Relaxed surfaces of Tm5Mg2S8 (I4/mmm)

Miller indices refer to the conventional cell with roughly a = 7.6 Å, c = 10.7 Å. A slab's termination, or an adsorbate's site, needn't be the most stable one. Unless it was free, the lattice is the bulk crystal's, which may come from another functional.

A (110) slab (4 Mg, 16 S and 10 Tm atoms), relaxed in r2SCAN with the first 15 atoms held:
30
Lattice="7.5948 0 0 0.0138 7.5948 0 0 0 23.3548" pbc="T T F"
S 0 0 10.326
S 3.797 0 10.333
Tm 1.902 1.899 10.333
Mg 5.7 1.899 10.333
S 0.007 3.797 10.333
S 3.804 3.797 10.339
Mg 1.909 5.696 10.333
Tm 5.707 5.696 10.333
Tm 0 0 13.015
Tm 3.797 0 13.015
S 1.911 1.907 13.015
S 5.695 1.903 13.015
Tm 0.007 3.797 13.015
S 1.914 5.691 13.015
S 5.698 5.688 13.015
S 1.939 1.935 7.515
S 5.67 5.659 7.515
S 5.684 1.914 7.723
S 1.925 5.681 7.723
Tm 3.797 0 7.774
Tm 0.007 3.797 7.774
Tm 3.804 3.797 7.783
Tm 1.901 1.898 15.54
Mg 5.597 2.001 15.494
Mg 2.012 5.593 15.494
Tm 5.708 5.697 15.54
S 0 0 15.805
S 3.797 0 15.802
S 0.007 3.797 15.802
S 3.804 3.797 16.069

A (001) slab (4 Mg, 16 S and 10 Tm atoms), relaxed in r2SCAN with the first 15 atoms held:
30
Lattice="7.5879 0 0 0 7.5879 0 0 0 23.3749" pbc="T T F"
Tm 0 0 10.35
Mg 3.794 0 10.35
S 1.902 1.902 10.35
S 5.686 1.902 10.35
Mg 0 3.794 10.35
S 1.902 5.686 10.35
S 5.686 5.686 10.35
S 0 0 13.049
S 3.794 0 13.037
Tm 1.897 1.897 13.037
Tm 5.691 1.897 13.037
S 0 3.794 13.037
S 3.794 3.794 13.025
Tm 1.897 5.691 13.037
Tm 5.691 5.691 13.037
S 3.794 3.794 7.192
S 0 0 7.474
S 3.794 0 7.688
S 0 3.794 7.688
Tm 1.886 1.886 7.8
Tm 5.702 1.886 7.8
Tm 1.886 5.702 7.8
Tm 5.702 5.702 7.8
Tm 3.794 3.794 15.645
Mg 3.794 0 15.655
S 1.933 1.933 15.73
S 5.655 1.933 15.73
Mg 0 3.794 15.655
S 1.933 5.655 15.73
S 5.655 5.655 15.73
